Relaxed structures from a DFT study of gaseous SiF(NH2)3; name: triaminofluorosilane

They can include metastable forms and fragments. An ion may have rearranged or come apart. Learned potentials proposed many of the starting structures.

The cation of SiF(NH2)3 (1 F, 6 H, 3 N and 1 Si atoms, charge +1, doublet), relaxed in ωB97X-D3(BJ):
11
pbc="F F F"
Si -0.088 0.512 -0.028
F -0.56 1.764 -0.851
N 1.055 -0.318 -1.039
H 1.616 -1.098 -0.714
H 1.055 -0.223 -2.05
N 0.427 0.621 1.545
H 1.345 0.964 1.79
H -0.219 0.711 2.317
N -1.329 -0.687 -0.23
H -1.348 -1.557 0.291
H -1.955 -0.69 -1.03
